Relaxed structures from a DFT study of these cases:
- RuO4 adsorbed on a full inhibitor layer of octylphosphonic acid (bound by OctPO3H2 + OH* → PC8H18O3* + H2O; 0.7 per nm²) on methylated amorphous SiO2 (a model of SiOCH), with 2.8 Si-CH3 and 1.4 OH per nm²
- the reaction [C8H17O3P]H* + RuO4 → [C8H17O3P]ORuO2(OH)* at a full inhibitor layer of octylphosphonic acid (bound by OctPO3H2 + OH* → PC8H18O3* + H2O; 0.7 per nm²) on methylated amorphous SiO2 (a model of SiOCH), with 2.8 Si-CH3 and 1.4 OH per nm²
- the reaction C-H* + RuO4 → C-(RuO4·H)* at a full inhibitor layer of octylphosphonic acid (bound by OctPO3H2 + OH* → PC8H18O3* + H2O; 0.7 per nm²) on methylated amorphous SiO2 (a model of SiOCH), with 2.8 Si-CH3 and 1.4 OH per nm²

They can include metastable forms and reference structures, such as a clean host or a free molecule. Learned potentials proposed many of the starting structures, and made any amorphous part.

A slab (C12H37O62PRuSi29), relaxed in r2SCAN+rVV10 with the first 34 atoms held:
142
Lattice="12.0481 0 0 -0.1842 12.0409 0 0 0 27.5" pbc="T T F"
H 6.495 8.504 6
H 1.397 2.37 6.221
H 5.891 4.253 6.189
H 11.44 11.547 6.235
O 0.269 11.591 6.618
O 0.771 2.226 6.933
O 8.161 3.645 7.092
H 10.633 4.226 7.212
Si 6.606 3.958 7.436
Si 6.571 8.685 7.449
Si 0.771 0.764 7.654
O 7.192 10.182 7.743
H 2.94 4.14 7.884
Si 9.444 3.98 8.027
O 5.941 2.668 8.148
O 7.549 7.546 8.092
O 5.076 8.57 8.086
O 2.237 0.405 8.21
O 6.488 5.182 8.481
O 9.145 0.083 8.704
O 11.695 0.874 8.784
O 9.067 5.368 8.81
O 3.884 10.753 8.875
O 9.703 2.679 8.951
Si 7.654 6.183 8.968
Si 7.948 10.878 9
Si 3.326 0.06 9.347
Si 10.2 1.178 9.301
Si 4.285 9.267 9.312
O 8.806 9.659 9.647
O 2.968 8.441 9.835
O 6.863 11.426 10.101
O 5.329 9.28 10.562
O 2.308 11.819 10.685
Si 3.001 4.298 9.335
O 2.986 5.891 9.484
O 4.476 1.165 9.661
Si 5.361 2.52 9.666
O 4.373 3.746 9.988
O 1.79 3.598 10.163
O 7.312 6.469 10.516
Si 2.853 7.029 10.593
O 6.542 2.656 10.794
O 10.315 1.076 10.906
Si 9.217 9.488 11.209
O 1.421 6.814 11.331
O 10.704 10.017 11.461
O 11.735 3.225 11.583
O 4.147 7.031 11.584
Si 1.307 3.3 11.684
O 9.026 7.978 11.726
Si 7.092 11.468 11.713
Si 10.47 2.301 11.95
O 9.054 3.145 11.89
Si 4.979 8.403 11.923
Si 7.572 2.43 12.025
Si 7.683 7.098 11.951
Si 2.016 0.292 12.139
O 7.907 0.863 12.05
O 8.201 10.375 12.09
O 1.999 1.929 12.225
O 0.307 11.864 12.296
O 6.422 7.97 12.521
O 1.669 4.57 12.66
O 5.872 11.252 12.747
Si 1.146 6.112 12.772
Si 11.47 10.613 12.753
O 3.987 9.242 12.87
O 8.015 5.956 13.021
O 0.356 9.375 13.215
O 2.768 11.587 13.217
O 10.743 1.771 13.448
O 11.677 6.155 13.359
O 7.051 2.797 13.519
H 9.264 3.873 13.691
O 1.906 7.128 13.811
O 10.38 11.191 13.84
Si 3.357 10.275 13.959
Si 1.147 8.5 14.322
Si 5.942 11.269 14.413
Si 10.217 0.626 14.457
Si 8.532 5.734 14.548
O 9.255 4.269 14.573
H 8.223 10.277 14.586
O 8.676 0.958 14.741
O 6.138 0.77 14.894
Si 7.319 1.872 14.871
Si 11.285 6.541 14.929
O 2.322 9.428 14.886
O 9.689 6.817 14.965
H 6.929 9.153 14.999
O 4.522 10.72 14.958
C 7.265 10.189 15.092
O -0.02 7.978 15.333
O 0.911 11.71 15.32
H 6.3 5.302 15.409
O 4.547 7.671 15.449
O 3.454 5.149 15.741
C 7.135 5.937 15.711
H 6.81 6.977 15.662
O 10.93 0.723 15.931
H 11.387 4.295 15.906
H 0.909 5.109 15.979
C 11.879 5.249 16.095
H 7.404 10.401 16.154
H 11.461 9.726 16.34
P -0.075 11.859 16.4
C 7.269 2.742 16.483
Ru 3.769 6.617 16.505
H 6.35 3.315 16.605
H 8.125 3.389 16.651
H 7.396 5.715 16.746
O 11.315 10.501 16.907
O 2.321 7.302 17.023
H 11.692 5.549 17.129
H 7.269 1.959 17.247
H 2.489 10.834 17.169
H 4.675 9.612 17.399
H 1.138 1.533 17.618
H 6.753 8.293 17.583
H 3.432 0.231 17.807
O 4.755 6.345 17.843
C 0.644 0.603 17.916
H 5.458 10.991 18.121
C 2.692 11.372 18.1
H 7.638 9.573 18.382
C 4.876 10.092 18.365
H 11.792 0.877 18.471
C 6.996 8.705 18.569
C 1.383 11.771 18.773
H 8.68 7.365 18.873
C 3.555 10.501 19.003
H 0.839 10.869 19.07
C 5.707 9.163 19.239
H 2.993 9.597 19.269
C 7.759 7.667 19.377
H 7.15 6.773 19.533
H 5.107 8.281 19.498
H 1.786 0.277 19.696
H 3.752 11.023 19.948
H 5.942 9.658 20.189
H 8.032 8.056 20.361

A slab (C12H37O62PRuSi29), relaxed in r2SCAN+rVV10 with the first 34 atoms held:
142
Lattice="12.0481 0 0 -0.1842 12.0409 0 0 0 27.5" pbc="T T F"
H 6.495 8.504 6
H 1.397 2.37 6.221
H 5.891 4.253 6.189
H 11.44 11.547 6.235
O 0.269 11.591 6.618
O 0.771 2.226 6.933
O 8.161 3.645 7.092
H 10.633 4.226 7.212
Si 6.606 3.958 7.436
Si 6.571 8.685 7.449
Si 0.771 0.764 7.654
O 7.192 10.182 7.743
H 2.94 4.14 7.884
Si 9.444 3.98 8.027
O 5.941 2.668 8.148
O 7.549 7.546 8.092
O 5.076 8.57 8.086
O 2.237 0.405 8.21
O 6.488 5.182 8.481
O 9.145 0.083 8.704
O 11.695 0.874 8.784
O 9.067 5.368 8.81
O 3.884 10.753 8.875
O 9.703 2.679 8.951
Si 7.654 6.183 8.968
Si 7.948 10.878 9
Si 3.326 0.06 9.347
Si 10.2 1.178 9.301
Si 4.285 9.267 9.312
O 8.806 9.659 9.647
O 2.968 8.441 9.835
O 6.863 11.426 10.101
O 5.329 9.28 10.562
O 2.308 11.819 10.685
Si 3.018 4.301 9.332
O 3 5.894 9.478
O 4.47 1.166 9.661
Si 5.366 2.514 9.669
O 4.39 3.751 9.988
O 1.81 3.593 10.153
O 7.307 6.455 10.518
Si 2.843 7.028 10.589
O 6.532 2.609 10.816
O 10.335 1.101 10.904
Si 9.197 9.473 11.213
O 1.407 6.809 11.311
O 11.728 3.29 11.534
O 10.674 10.025 11.475
O 4.131 7.032 11.589
Si 1.301 3.33 11.67
O 9.016 7.959 11.721
Si 7.096 11.468 11.711
Si 10.468 2.361 11.911
O 9.031 3.164 11.857
Si 4.967 8.4 11.917
Si 7.58 2.402 12.038
Si 7.673 7.081 11.956
Si 1.995 0.296 12.13
O 7.958 0.839 12.069
O 8.16 10.335 12.093
O 1.947 1.931 12.217
O 0.31 11.824 12.344
O 6.405 7.954 12.514
O 1.703 4.587 12.644
O 5.853 11.293 12.727
Si 1.162 6.134 12.775
O 3.974 9.267 12.848
Si 11.412 10.605 12.79
O 7.998 5.953 13.042
O 0.225 9.352 13.319
O 2.729 11.629 13.262
O 10.756 1.863 13.41
O 11.7 6.097 13.367
O 7.076 2.737 13.544
H 9.235 3.862 13.729
O 1.908 7.196 13.774
O 10.337 11.28 13.82
Si 3.344 10.281 13.944
Si 1.087 8.503 14.398
Si 5.965 11.232 14.388
Si 10.322 0.721 14.459
H 7.085 9.098 14.49
O 9.162 4.235 14.617
Si 8.513 5.736 14.574
H 8.273 10.368 14.76
O 6.269 0.697 14.947
O 8.813 1.052 14.901
Si 7.387 1.869 14.927
O 2.257 9.512 14.873
O 4.52 10.735 14.933
Si 11.309 6.441 14.951
O 9.717 6.764 14.966
C 7.252 10.062 14.972
O 0.042 7.809 15.409
H 6.255 5.448 15.456
O 4.543 7.797 15.46
O 11.315 0.9 15.747
H 6.886 7.082 15.727
H 11.444 4.116 15.766
C 7.137 6.019 15.751
H 2.085 0.681 15.914
H 7.137 9.924 16.048
H 0.895 5.019 16.056
C 11.851 5.081 16.066
O 3.612 5.307 16.201
O 11.79 10.528 16.267
C 7.185 2.78 16.505
H 6.256 3.351 16.521
H 8.019 3.439 16.727
Ru 3.859 6.896 16.706
P -0.167 11.924 16.719
H 7.401 5.761 16.777
H 4.36 0.362 16.918
C 1.67 0.534 16.917
H 11.544 5.286 17.094
O 2.384 7.578 17.139
H 2.326 10.626 17.188
H 7.117 2.026 17.293
H 1.614 1.516 17.395
H 8.681 10.812 17.54
H 6.464 11.679 17.462
H 9.056 8.351 17.584
H 4.555 10.055 17.599
C 2.348 11.586 17.711
H 6.747 9.19 17.94
C 3.799 12.029 17.875
O 4.888 6.914 18.039
O 11.411 0.163 18.145
H 10.433 9.181 18.28
C 4.681 10.868 18.325
H 10.488 11.607 18.326
C 9.371 8.975 18.425
C 6.164 11.206 18.406
C 8.536 10.249 18.473
H 4.05 0.818 18.588
C 7.042 9.981 18.643
H 1.898 11.413 18.693
H 6.343 11.953 19.188
H 9.251 8.394 19.342
H 4.331 10.478 19.288
H 8.867 10.898 19.296
H 6.853 9.566 19.639

A slab (C12H37O62PRuSi29), relaxed in r2SCAN+rVV10 with the first 34 atoms held:
142
Lattice="12.0481 0 0 -0.1842 12.0409 0 0 0 27.5" pbc="T T F"
H 6.495 8.504 6
H 1.397 2.37 6.221
H 5.891 4.253 6.189
H 11.44 11.547 6.235
O 0.269 11.591 6.618
O 0.771 2.226 6.933
O 8.161 3.645 7.092
H 10.633 4.226 7.212
Si 6.606 3.958 7.436
Si 6.571 8.685 7.449
Si 0.771 0.764 7.654
O 7.192 10.182 7.743
H 2.94 4.14 7.884
Si 9.444 3.98 8.027
O 5.941 2.668 8.148
O 7.549 7.546 8.092
O 5.076 8.57 8.086
O 2.237 0.405 8.21
O 6.488 5.182 8.481
O 9.145 0.083 8.704
O 11.695 0.874 8.784
O 9.067 5.368 8.81
O 3.884 10.753 8.875
O 9.703 2.679 8.951
Si 7.654 6.183 8.968
Si 7.948 10.878 9
Si 3.326 0.06 9.347
Si 10.2 1.178 9.301
Si 4.285 9.267 9.312
O 8.806 9.659 9.647
O 2.968 8.441 9.835
O 6.863 11.426 10.101
O 5.329 9.28 10.562
O 2.308 11.819 10.685
Si 3.012 4.295 9.332
O 3.009 5.891 9.466
O 4.477 1.163 9.66
Si 5.366 2.515 9.668
O 4.382 3.744 9.992
O 1.8 3.592 10.152
O 7.312 6.457 10.518
Si 2.852 7.022 10.578
O 6.544 2.637 10.799
O 10.321 1.086 10.907
Si 9.206 9.488 11.215
O 1.407 6.786 11.286
O 10.685 10.025 11.501
O 11.736 3.243 11.563
O 4.141 7.028 11.577
Si 1.311 3.297 11.672
O 9.029 7.971 11.715
Si 7.088 11.472 11.716
Si 10.471 2.323 11.939
O 9.048 3.155 11.885
Si 7.687 7.092 11.949
Si 4.978 8.395 11.92
Si 7.578 2.42 12.029
Si 2.014 0.284 12.141
O 7.932 0.854 12.056
O 8.176 10.358 12.097
O 1.989 1.921 12.22
O 0.313 11.84 12.316
O 6.421 7.96 12.513
O 1.688 4.563 12.646
Si 1.158 6.106 12.744
O 5.859 11.288 12.749
Si 11.457 10.611 12.795
O 4.013 9.224 12.903
O 8.021 5.967 13.035
O 2.778 11.565 13.198
O 0.31 9.363 13.292
O 10.757 1.801 13.436
O 11.7 6.129 13.359
O 7.051 2.773 13.524
H 9.207 3.898 13.736
O 1.94 7.146 13.731
O 10.408 11.226 13.901
Si 3.361 10.272 13.966
Si 1.161 8.459 14.332
Si 5.945 11.272 14.416
Si 10.258 0.678 14.48
O 9.178 4.285 14.623
Si 8.512 5.781 14.578
H 6.999 9.133 14.7
H 8.255 10.366 14.697
O 8.718 0.995 14.792
O 6.181 0.757 14.942
Si 7.341 1.882 14.895
Si 11.314 6.482 14.941
O 2.315 9.429 14.898
O 9.725 6.812 14.973
C 7.249 10.14 15.04
O 4.516 10.739 14.967
O 1.305 0.023 15.34
H 6.221 5.524 15.414
O 0.074 7.867 15.384
C 7.108 6.079 15.725
H 6.862 7.143 15.709
H 11.406 4.178 15.778
O 11.018 0.863 15.919
H 0.895 5.037 16.027
C 11.855 5.129 16.064
H 7.234 10.144 16.131
P 0.339 0.236 16.427
C 7.248 2.802 16.479
H 6.346 3.412 16.526
H 8.116 3.429 16.658
H 7.352 5.812 16.754
O 2.694 6.781 16.784
O 4.851 8.495 16.789
H 0.104 10.142 16.785
H 11.578 5.351 17.098
O 11.76 10.936 17.173
H 7.184 2.056 17.275
H 1.151 2.263 17.281
H 2.884 11.815 17.268
Ru 3.478 8.008 17.629
H 7.956 11.892 17.553
H 3.621 1.379 17.685
H 5.136 10.827 17.684
C 0.793 1.345 17.759
O 2.426 9.304 17.855
H 5.977 0.341 18.128
C 3.187 0.465 18.109
H 9.382 11.025 18.103
H 7.332 9.558 18.226
H 11.914 1.596 18.284
C 8.415 11.414 18.422
C 5.301 11.494 18.54
C 1.829 0.775 18.729
C 7.533 10.312 18.997
O 3.948 7.426 19.137
C 3.957 11.9 19.128
H 8.779 0.152 19.169
H 1.24 11.904 19.18
H 1.959 1.492 19.547
C 6.205 10.812 19.56
H 3.481 11.02 19.58
H 8.08 9.79 19.789
H 4.303 0.566 19.952
H 5.662 9.966 20.001
H 6.401 11.507 20.387

A slab (C12H37O58PSi29), relaxed in r2SCAN+rVV10 with the first 34 atoms held:
137
Lattice="12.0481 0 0 -0.1842 12.0409 0 0 0 27.5" pbc="T T F"
H 6.495 8.504 6
H 1.397 2.37 6.221
H 5.891 4.253 6.189
H 11.44 11.547 6.235
O 0.269 11.591 6.618
O 0.771 2.226 6.933
O 8.161 3.645 7.092
H 10.633 4.226 7.212
Si 6.606 3.958 7.436
Si 6.571 8.685 7.449
Si 0.771 0.764 7.654
O 7.192 10.182 7.743
H 2.94 4.14 7.884
Si 9.444 3.98 8.027
O 5.941 2.668 8.148
O 7.549 7.546 8.092
O 5.076 8.57 8.086
O 2.237 0.405 8.21
O 6.488 5.182 8.481
O 9.145 0.083 8.704
O 11.695 0.874 8.784
O 9.067 5.368 8.81
O 3.884 10.753 8.875
O 9.703 2.679 8.951
Si 7.654 6.183 8.968
Si 7.948 10.878 9
Si 3.326 0.06 9.347
Si 10.2 1.178 9.301
Si 4.285 9.267 9.312
O 8.806 9.659 9.647
O 2.968 8.441 9.835
O 6.863 11.426 10.101
O 5.329 9.28 10.562
O 2.308 11.819 10.685
Si 3.019 4.298 9.331
O 3.005 5.893 9.468
O 4.469 1.166 9.661
Si 5.366 2.514 9.668
O 4.391 3.751 9.989
O 1.812 3.588 10.152
O 7.308 6.454 10.518
Si 2.841 7.024 10.581
O 6.532 2.608 10.812
O 10.333 1.101 10.905
Si 9.203 9.477 11.213
O 1.399 6.793 11.287
O 11.728 3.284 11.53
O 10.679 10.025 11.489
O 4.131 7.028 11.579
Si 1.302 3.324 11.668
O 9.02 7.962 11.715
Si 7.097 11.468 11.711
Si 10.463 2.363 11.909
O 9.028 3.168 11.853
Si 4.968 8.394 11.912
Si 7.579 2.405 12.035
Si 7.678 7.084 11.953
Si 2.002 0.288 12.135
O 7.954 0.841 12.071
O 8.165 10.339 12.093
O 1.949 1.925 12.22
O 0.318 11.815 12.362
O 6.407 7.954 12.512
O 1.697 4.583 12.64
O 5.856 11.285 12.728
Si 1.155 6.133 12.759
Si 11.411 10.603 12.809
O 3.983 9.249 12.861
O 8.007 5.964 13.044
O 2.742 11.618 13.264
O 10.746 1.871 13.411
O 11.697 6.098 13.365
O 0.21 9.35 13.358
O 7.069 2.744 13.537
O 1.912 7.2 13.735
H 9.202 3.886 13.771
O 10.335 11.29 13.833
Si 3.353 10.269 13.952
Si 1.104 8.485 14.401
Si 5.972 11.234 14.389
Si 10.313 0.733 14.466
H 7.119 9.114 14.523
Si 8.491 5.774 14.591
O 9.109 4.26 14.657
H 8.293 10.401 14.752
O 6.257 0.705 14.936
O 8.803 1.066 14.907
Si 7.373 1.88 14.924
O 2.272 9.494 14.881
O 4.537 10.71 14.938
Si 11.31 6.432 14.954
O 9.721 6.778 14.974
C 7.277 10.09 14.985
H 6.198 5.558 15.437
O 0.085 7.774 15.431
H 11.402 4.092 15.731
C 7.093 6.105 15.737
H 6.859 7.172 15.71
O 11.303 0.926 15.752
H 2.081 0.684 15.852
H 0.864 4.969 16.05
C 11.822 5.045 16.05
H 7.18 9.975 16.065
O 11.773 10.566 16.338
C 7.154 2.804 16.493
H 6.252 3.416 16.47
H 8.006 3.432 16.735
P -0.159 11.976 16.736
H 7.334 5.845 16.768
H 4.383 0.419 16.857
C 1.685 0.585 16.869
H 11.508 5.235 17.079
H 2.364 10.697 17.206
H 1.639 1.589 17.302
H 7.026 2.063 17.285
H 6.49 11.772 17.429
H 8.737 10.913 17.586
H 4.586 10.151 17.703
C 2.377 11.675 17.693
C 4.007 0.1 17.835
H 9.152 8.476 17.933
H 6.814 9.34 18.079
O 11.465 0.276 18.169
C 4.714 11.019 18.36
C 6.196 11.372 18.407
H 10.523 11.756 18.383
H 4.062 0.974 18.495
H 10.498 9.414 18.546
C 8.576 10.457 18.573
C 9.437 9.205 18.696
C 7.085 10.177 18.735
H 1.933 11.534 18.684
H 6.556 0.138 19.13
H 8.869 11.204 19.326
H 4.374 10.705 19.354
H 9.31 8.738 19.676
H 6.886 9.828 19.755

A slab (C12H37O58PSi29), relaxed in r2SCAN+rVV10 with the first 34 atoms held:
137
Lattice="12.0481 0 0 -0.1842 12.0409 0 0 0 27.5" pbc="T T F"
H 6.495 8.504 6
H 1.397 2.37 6.221
H 5.891 4.253 6.189
H 11.44 11.547 6.235
O 0.269 11.591 6.618
O 0.771 2.226 6.933
O 8.161 3.645 7.092
H 10.633 4.226 7.212
Si 6.606 3.958 7.436
Si 6.571 8.685 7.449
Si 0.771 0.764 7.654
O 7.192 10.182 7.743
H 2.94 4.14 7.884
Si 9.444 3.98 8.027
O 5.941 2.668 8.148
O 7.549 7.546 8.092
O 5.076 8.57 8.086
O 2.237 0.405 8.21
O 6.488 5.182 8.481
O 9.145 0.083 8.704
O 11.695 0.874 8.784
O 9.067 5.368 8.81
O 3.884 10.753 8.875
O 9.703 2.679 8.951
Si 7.654 6.183 8.968
Si 7.948 10.878 9
Si 3.326 0.06 9.347
Si 10.2 1.178 9.301
Si 4.285 9.267 9.312
O 8.806 9.659 9.647
O 2.968 8.441 9.835
O 6.863 11.426 10.101
O 5.329 9.28 10.562
O 2.308 11.819 10.685
Si 3.002 4.295 9.334
O 2.987 5.889 9.478
O 4.475 1.165 9.661
Si 5.362 2.519 9.666
O 4.376 3.747 9.988
O 1.794 3.589 10.16
O 7.312 6.465 10.517
Si 2.848 7.026 10.587
O 6.542 2.65 10.794
O 10.313 1.078 10.907
Si 9.216 9.489 11.21
O 1.41 6.804 11.311
O 10.703 10.013 11.477
O 11.733 3.224 11.575
O 4.144 7.027 11.576
Si 1.305 3.294 11.68
O 9.025 7.977 11.722
Si 7.093 11.47 11.713
Si 10.466 2.307 11.948
O 9.05 3.149 11.891
Si 7.683 7.098 11.949
Si 4.977 8.397 11.918
Si 7.572 2.429 12.026
Si 2.017 0.284 12.143
O 7.911 0.861 12.056
O 8.198 10.373 12.09
O 1.994 1.923 12.228
O 0.311 11.85 12.305
O 6.42 7.968 12.517
O 1.663 4.566 12.653
O 5.869 11.257 12.744
Si 1.138 6.11 12.759
Si 11.467 10.608 12.772
O 3.996 9.229 12.88
O 8.015 5.966 13.029
O 2.774 11.575 13.215
O 0.337 9.367 13.257
O 10.742 1.783 13.448
O 11.671 6.15 13.358
O 7.047 2.795 13.519
H 9.227 3.899 13.747
O 1.91 7.124 13.779
O 10.378 11.204 13.852
Si 3.361 10.265 13.964
Si 1.162 8.478 14.331
Si 5.946 11.272 14.409
Si 10.222 0.642 14.465
O 9.191 4.296 14.627
Si 8.498 5.778 14.572
H 8.246 10.328 14.597
O 8.685 0.982 14.765
O 6.143 0.77 14.898
Si 7.316 1.881 14.877
Si 11.282 6.527 14.932
H 6.977 9.159 14.935
O 2.336 9.41 14.893
O 9.689 6.833 14.973
O 4.533 10.709 14.958
C 7.28 10.199 15.077
O 0.936 11.729 15.311
H 6.237 5.402 15.422
O 0.019 7.935 15.363
H 6.749 7.074 15.634
C 7.078 6.035 15.707
H 11.44 4.241 15.813
O 10.955 0.744 15.93
H 0.896 5.15 16.062
C 11.853 5.211 16.084
H 7.389 10.376 16.148
H 11.486 9.759 16.353
P -0.043 11.889 16.396
C 7.237 2.765 16.482
H 6.322 3.35 16.572
H 8.095 3.406 16.661
H 7.332 5.839 16.749
O 11.357 10.533 16.925
H 11.556 5.444 17.109
H 2.56 10.888 17.167
H 7.208 1.992 17.254
H 4.777 9.707 17.423
H 1.173 1.58 17.582
H 6.962 8.467 17.673
H 3.477 0.312 17.768
C 0.69 0.651 17.898
H 5.541 11.116 18.12
C 2.758 11.45 18.084
C 4.969 10.214 18.374
H 11.843 0.927 18.461
H 7.741 9.811 18.476
C 7.141 8.912 18.656
C 1.445 11.839 18.757
C 3.642 10.618 19.005
H 8.883 7.672 19.051
H 0.914 10.934 19.067
C 5.806 9.311 19.272
H 3.097 9.713 19.299
C 7.932 7.937 19.517
H 5.232 8.405 19.502
H 1.844 0.357 19.674
H 7.369 7.015 19.68
H 3.833 11.171 19.933
H 5.984 9.808 20.234
H 8.151 8.365 20.498

A slab (C12H37O62PRuSi29), relaxed in r2SCAN+rVV10 with the first 34 atoms held:
142
Lattice="12.0481 0 0 -0.1842 12.0409 0 0 0 27.5" pbc="T T F"
H 6.495 8.504 6
H 1.397 2.37 6.221
H 5.891 4.253 6.189
H 11.44 11.547 6.235
O 0.269 11.591 6.618
O 0.771 2.226 6.933
O 8.161 3.645 7.092
H 10.633 4.226 7.212
Si 6.606 3.958 7.436
Si 6.571 8.685 7.449
Si 0.771 0.764 7.654
O 7.192 10.182 7.743
H 2.94 4.14 7.884
Si 9.444 3.98 8.027
O 5.941 2.668 8.148
O 7.549 7.546 8.092
O 5.076 8.57 8.086
O 2.237 0.405 8.21
O 6.488 5.182 8.481
O 9.145 0.083 8.704
O 11.695 0.874 8.784
O 9.067 5.368 8.81
O 3.884 10.753 8.875
O 9.703 2.679 8.951
Si 7.654 6.183 8.968
Si 7.948 10.878 9
Si 3.326 0.06 9.347
Si 10.2 1.178 9.301
Si 4.285 9.267 9.312
O 8.806 9.659 9.647
O 2.968 8.441 9.835
O 6.863 11.426 10.101
O 5.329 9.28 10.562
O 2.308 11.819 10.685
Si 3.02 4.299 9.331
O 3.003 5.894 9.469
O 4.468 1.167 9.66
Si 5.367 2.513 9.67
O 4.392 3.752 9.988
O 1.814 3.591 10.154
O 7.302 6.456 10.516
Si 2.844 7.024 10.582
O 6.529 2.608 10.818
O 10.334 1.105 10.905
Si 9.203 9.472 11.213
O 1.404 6.792 11.297
O 11.727 3.294 11.527
O 10.682 10.012 11.489
O 4.131 7.028 11.582
Si 1.301 3.322 11.668
O 9.013 7.957 11.719
Si 7.099 11.466 11.712
Si 10.461 2.372 11.905
O 9.025 3.173 11.85
Si 4.964 8.399 11.913
Si 7.578 2.405 12.041
Si 7.665 7.085 11.952
Si 2.003 0.286 12.137
O 7.952 0.841 12.074
O 8.172 10.341 12.09
O 1.942 1.923 12.22
O 0.321 11.806 12.361
O 6.402 7.963 12.512
O 1.701 4.578 12.647
O 5.86 11.271 12.727
Si 1.17 6.13 12.767
Si 11.412 10.597 12.809
O 3.971 9.252 12.852
O 7.968 5.958 13.046
O 2.746 11.623 13.266
O 10.749 1.88 13.406
O 11.708 6.074 13.378
O 0.208 9.34 13.358
O 7.084 2.749 13.547
O 1.911 7.2 13.747
H 9.175 3.903 13.79
O 10.33 11.292 13.821
Si 3.36 10.275 13.953
Si 1.111 8.496 14.409
Si 5.987 11.218 14.391
Si 10.32 0.733 14.456
H 7.146 9.105 14.505
Si 8.461 5.803 14.593
O 9.119 4.301 14.67
H 8.307 10.398 14.764
O 6.273 0.692 14.924
O 8.821 1.085 14.916
Si 7.376 1.874 14.935
Si 11.266 6.495 14.917
O 9.689 6.841 14.908
O 2.282 9.497 14.882
O 4.548 10.702 14.936
C 7.292 10.075 14.981
O 0.085 7.775 15.432
H 6.223 5.515 15.547
H 11.218 4.158 15.647
O 11.344 0.937 15.717
H 6.82 7.167 15.74
C 7.103 6.113 15.782
H 2.131 0.659 15.856
C 11.636 5.067 16.093
H 7.189 9.947 16.059
O 11.852 10.553 16.237
H 0.665 4.939 16.258
C 7.13 2.785 16.502
H 6.153 3.269 16.522
H 7.894 3.524 16.716
P -0.139 11.943 16.698
H 7.412 5.895 16.807
H 4.396 0.377 16.895
C 1.706 0.559 16.861
H 11.016 2.915 16.942
H 2.354 10.666 17.226
H 1.657 1.562 17.299
H 7.139 2.041 17.304
O 10.994 5.48 17.297
H 6.479 11.695 17.459
H 8.712 10.813 17.576
H 9.068 8.341 17.73
H 4.543 10.088 17.714
C 2.374 11.647 17.707
C 4.009 0.05 17.866
O 10.772 2.792 17.872
H 6.739 9.231 18.004
O 11.368 0.131 18.082
H 11.09 1.063 18.209
H 10.433 9.232 18.393
C 4.694 10.947 18.379
C 6.184 11.261 18.423
H 4.073 0.914 18.538
C 9.374 9.013 18.538
C 8.54 10.287 18.523
C 7.047 10.032 18.69
H 1.912 11.518 18.692
Ru 10.467 4.432 18.762
O 8.807 4.622 18.924
H 6.39 12.033 19.175
H 8.887 10.971 19.304
H 4.349 10.63 19.37
H 9.254 8.475 19.483
H 6.845 9.644 19.696
O 11.635 4.614 19.946
